Relaxed structures from a DFT study of C on Al's site in Al2O3 (R-3c)

They can include metastable forms, forms that only their symmetry keeps from distorting, and reference structures, such as a clean host or a free molecule. Many lattices were held, and may come from another functional. Learned potentials proposed many of the starting structures, and made any amorphous part.

A supercell with the defect (31 Al, 1 C and 48 O atoms, charge -1), relaxed in r2SCAN:
80
Lattice="4.7596 8.2438 0 9.5191 0 0 4.7596 -2.7479 -8.6642" pbc="T T T"
Al 9.496 -0.016 -8.445
Al 14.278 0.029 -8.445
Al 16.686 4.109 -8.444
O 5.68 -1.367 -7.582
O 10.429 -1.393 -7.581
O 7.854 -0.173 -7.574
O 12.619 -0.091 -7.581
O 10.243 1.481 -7.581
O 14.961 1.531 -7.574
O 8.122 2.765 -7.573
O 15.016 4.009 -7.581
O 17.411 5.607 -7.581
O 12.675 2.929 -7.475
O 10.478 4.046 -7.476
O 12.544 5.392 -7.475
C 11.9 4.121 -6.992
Al 7.14 1.374 -6.755
Al 11.863 1.351 -6.691
Al 9.52 5.539 -6.691
Al 14.318 5.475 -6.691
Al 11.901 -1.375 -6.252
Al 7.118 -1.329 -6.227
Al 9.492 2.705 -6.227
Al 14.331 2.745 -6.227
O 4.01 -1.464 -5.419
O 8.781 -1.504 -5.43
O 6.383 0.149 -5.428
O 11.164 0.08 -5.419
O 8.581 1.33 -5.426
O 13.349 1.392 -5.429
O 6.459 2.641 -5.427
O 8.813 4.232 -5.43
O 15.77 5.503 -5.419
O 11.084 2.512 -5.335
O 13.701 4.218 -5.335
O 10.917 5.634 -5.335
Al 11.9 4.121 -4.884
Al 4.73 0.01 -4.557
Al 9.527 -0.032 -4.557
Al 7.166 4.144 -4.557
Al 7.141 1.374 -4.091
Al 11.877 1.365 -4.033
Al 9.525 5.52 -4.033
Al 14.299 5.48 -4.033
O 3.307 0.009 -3.259
O 8.049 -0.007 -3.252
O 5.491 1.278 -3.251
O 10.203 1.266 -3.267
O 7.881 2.852 -3.252
O 5.702 4.079 -3.268
O 10.429 4.127 -3.25
O 7.875 5.377 -3.259
O 10.275 7.021 -3.267
O 14.999 6.98 -3.259
O 12.63 2.847 -3.25
O 12.64 5.393 -3.249
Al 4.748 2.751 -2.409
Al 9.528 2.758 -2.409
Al 11.904 6.858 -2.409
Al 7.141 6.87 -2.202
Al 11.9 4.122 -2.002
Al 4.77 0 -1.939
Al 9.516 0.008 -1.939
Al 7.137 4.114 -1.939
O 1.599 -0.042 -1.193
O 6.378 5.525 -1.193
O 8.687 6.881 -1.193
O 6.44 -0.111 -1.084
O 8.777 1.508 -1.085
O 6.207 2.724 -1.084
O 10.97 2.76 -1.08
O 4.028 3.996 -1.081
O 11.186 5.609 -1.081
O 4.017 1.454 -1.047
O 8.773 4.038 -1.048
O 13.394 6.873 -1.046
Al 2.32 1.272 -0.285
Al 4.88 5.494 -0.284
Al 9.463 5.599 -0.285
Al 7.141 1.374 -0.245

A supercell with the defect (31 Al, 1 C and 48 O atoms, charge -1), relaxed in HSE06:
80
Lattice="4.7596 8.2438 0 9.5191 0 0 4.7596 -2.7479 -8.6642" pbc="T T T"
Al 9.496 -0.019 -8.444
Al 14.276 0.03 -8.444
Al 16.688 4.11 -8.444
O 5.681 -1.366 -7.584
O 10.428 -1.395 -7.581
O 7.853 -0.175 -7.575
O 12.618 -0.089 -7.581
O 10.243 1.481 -7.583
O 14.961 1.533 -7.576
O 8.124 2.765 -7.575
O 15.016 4.008 -7.583
O 17.413 5.607 -7.581
O 12.665 2.943 -7.463
O 10.495 4.048 -7.463
O 12.537 5.376 -7.463
C 11.9 4.121 -6.994
Al 7.14 1.374 -6.756
Al 11.862 1.353 -6.69
Al 9.522 5.539 -6.691
Al 14.316 5.473 -6.69
Al 11.9 -1.375 -6.251
Al 7.118 -1.329 -6.227
Al 9.493 2.705 -6.226
Al 14.331 2.745 -6.226
O 4.01 -1.464 -5.42
O 8.781 -1.505 -5.431
O 6.383 0.15 -5.429
O 11.163 0.08 -5.42
O 8.58 1.329 -5.428
O 13.349 1.393 -5.431
O 6.46 2.641 -5.428
O 8.813 4.232 -5.431
O 15.77 5.503 -5.42
O 11.082 2.51 -5.333
O 13.704 4.218 -5.334
O 10.916 5.637 -5.333
Al 11.9 4.121 -4.908
Al 4.729 0.01 -4.559
Al 9.528 -0.033 -4.559
Al 7.166 4.144 -4.559
Al 7.141 1.374 -4.09
Al 11.877 1.367 -4.029
Al 9.526 5.52 -4.03
Al 14.298 5.479 -4.029
O 3.307 0.01 -3.26
O 8.049 -0.006 -3.251
O 5.491 1.277 -3.251
O 10.202 1.266 -3.267
O 7.881 2.852 -3.251
O 5.703 4.079 -3.267
O 7.875 5.376 -3.26
O 10.276 7.022 -3.267
O 14.998 6.981 -3.26
O 12.63 2.845 -3.247
O 10.427 4.128 -3.247
O 12.641 5.394 -3.247
Al 4.748 2.75 -2.411
Al 9.528 2.758 -2.411
Al 11.905 6.858 -2.411
Al 7.141 6.87 -2.202
Al 11.9 4.122 -2.009
Al 4.771 0 -1.939
Al 9.516 0.008 -1.939
Al 7.136 4.113 -1.939
O 1.6 -0.04 -1.196
O 6.376 5.525 -1.196
O 8.689 6.879 -1.196
O 6.442 -0.112 -1.084
O 8.777 1.51 -1.084
O 6.206 2.722 -1.083
O 10.967 2.762 -1.082
O 4.028 3.992 -1.082
O 11.189 5.61 -1.082
O 4.016 1.451 -1.045
O 8.771 4.04 -1.045
O 13.397 6.873 -1.044
Al 2.316 1.277 -0.291
Al 4.878 5.488 -0.29
Al 9.47 5.601 -0.291
Al 7.141 1.374 -0.245

A supercell with the defect (31 Al, 1 C and 48 O atoms, charge -1), relaxed in PBEsol:
80
Lattice="4.7596 8.2438 0 9.5191 0 0 4.7596 -2.7479 -8.6642" pbc="T T T"
Al 9.498 -0.014 -8.443
Al 14.279 0.026 -8.443
Al 16.684 4.11 -8.443
O 5.681 -1.367 -7.582
O 10.429 -1.393 -7.582
O 7.853 -0.178 -7.577
O 12.619 -0.091 -7.581
O 10.243 1.482 -7.58
O 14.958 1.534 -7.578
O 8.126 2.767 -7.577
O 15.016 4.008 -7.581
O 17.411 5.607 -7.582
O 12.672 2.939 -7.475
O 10.487 4.044 -7.476
O 12.537 5.384 -7.476
C 11.9 4.121 -6.994
Al 7.14 1.374 -6.762
Al 11.865 1.354 -6.692
Al 9.522 5.536 -6.693
Al 14.314 5.475 -6.693
Al 11.9 -1.375 -6.252
Al 7.118 -1.331 -6.225
Al 9.494 2.705 -6.224
Al 14.33 2.746 -6.224
O 4.01 -1.466 -5.418
O 8.782 -1.506 -5.43
O 11.165 0.081 -5.417
O 6.381 0.152 -5.431
O 8.579 1.327 -5.43
O 13.347 1.393 -5.429
O 6.463 2.64 -5.43
O 8.814 4.234 -5.43
O 15.768 5.505 -5.418
O 11.082 2.508 -5.331
O 13.706 4.218 -5.331
O 10.915 5.638 -5.331
Al 11.9 4.121 -4.882
Al 4.73 0.01 -4.561
Al 9.527 -0.032 -4.561
Al 7.165 4.143 -4.561
Al 7.141 1.374 -4.092
Al 11.877 1.363 -4.03
Al 9.523 5.522 -4.031
Al 14.301 5.481 -4.03
O 3.306 0.005 -3.258
O 8.049 -0.008 -3.254
O 5.489 1.277 -3.253
O 10.2 1.265 -3.267
O 7.881 2.854 -3.253
O 12.628 2.851 -3.254
O 5.704 4.078 -3.268
O 10.432 4.127 -3.254
O 7.872 5.379 -3.258
O 12.637 5.39 -3.253
O 10.276 7.024 -3.268
O 15.002 6.982 -3.258
Al 4.747 2.751 -2.412
Al 9.529 2.759 -2.411
Al 11.905 6.857 -2.411
Al 7.141 6.869 -2.207
Al 11.9 4.122 -1.999
Al 4.772 0.001 -1.938
Al 9.515 0.008 -1.938
Al 7.137 4.112 -1.937
O 1.599 -0.048 -1.188
O 6.384 5.528 -1.187
O 8.683 6.883 -1.188
O 6.441 -0.113 -1.085
O 8.778 1.509 -1.085
O 6.206 2.723 -1.084
O 10.972 2.759 -1.08
O 4.028 3.997 -1.081
O 11.185 5.608 -1.08
O 4.019 1.456 -1.049
O 8.774 4.035 -1.049
O 13.391 6.873 -1.048
Al 2.322 1.27 -0.285
Al 4.881 5.497 -0.284
Al 9.461 5.598 -0.285
Al 7.141 1.374 -0.246

A supercell with the defect (31 Al, 1 C and 48 O atoms, charge -1), relaxed in RPBE:
80
Lattice="4.7596 8.2438 0 9.5191 0 0 4.7596 -2.7479 -8.6642" pbc="T T T"
Al 9.498 -0.013 -8.443
Al 14.28 0.026 -8.443
Al 16.683 4.109 -8.442
O 5.677 -1.367 -7.582
O 10.425 -1.393 -7.582
O 7.855 -0.171 -7.577
O 12.621 -0.087 -7.581
O 10.245 1.478 -7.581
O 14.963 1.529 -7.578
O 8.12 2.765 -7.577
O 15.018 4.011 -7.581
O 17.413 5.603 -7.582
O 12.672 2.929 -7.49
O 10.477 4.048 -7.491
O 12.546 5.39 -7.49
C 11.9 4.121 -6.999
Al 7.14 1.374 -6.763
Al 11.866 1.354 -6.694
Al 9.521 5.535 -6.694
Al 14.314 5.476 -6.694
Al 11.901 -1.375 -6.252
Al 7.118 -1.328 -6.226
Al 9.492 2.705 -6.226
Al 14.332 2.745 -6.226
O 4.009 -1.463 -5.418
O 8.78 -1.504 -5.43
O 6.379 0.149 -5.43
O 11.163 0.078 -5.417
O 8.583 1.326 -5.429
O 13.35 1.393 -5.43
O 6.462 2.645 -5.429
O 8.813 4.231 -5.43
O 15.772 5.504 -5.418
O 11.079 2.513 -5.331
O 13.703 4.213 -5.331
O 10.921 5.637 -5.331
Al 11.9 4.121 -4.884
Al 4.729 0.01 -4.559
Al 9.527 -0.033 -4.559
Al 7.166 4.144 -4.559
Al 7.141 1.374 -4.091
Al 11.877 1.363 -4.029
Al 9.523 5.521 -4.03
Al 14.301 5.481 -4.029
O 3.301 0.004 -3.257
O 8.046 -0.008 -3.253
O 5.491 1.281 -3.252
O 10.203 1.268 -3.265
O 12.63 2.848 -3.254
O 7.883 2.851 -3.253
O 5.7 4.079 -3.266
O 10.429 4.126 -3.254
O 7.874 5.384 -3.257
O 12.639 5.393 -3.253
O 10.277 7.02 -3.265
O 15.006 6.978 -3.257
Al 4.746 2.751 -2.41
Al 9.53 2.759 -2.41
Al 11.905 6.856 -2.41
Al 7.141 6.87 -2.203
Al 11.9 4.122 -2
Al 4.771 0.001 -1.935
Al 9.516 0.008 -1.935
Al 7.137 4.113 -1.935
O 1.597 -0.05 -1.18
O 6.387 5.527 -1.18
O 8.682 6.887 -1.181
O 6.439 -0.109 -1.084
O 8.776 1.506 -1.084
O 6.21 2.724 -1.083
O 10.977 2.759 -1.079
O 4.025 4.002 -1.08
O 11.182 5.604 -1.08
O 4.016 1.453 -1.048
O 8.773 4.039 -1.048
O 13.395 6.872 -1.047
Al 2.323 1.269 -0.284
Al 4.881 5.498 -0.284
Al 9.46 5.598 -0.284
Al 7.141 1.374 -0.245
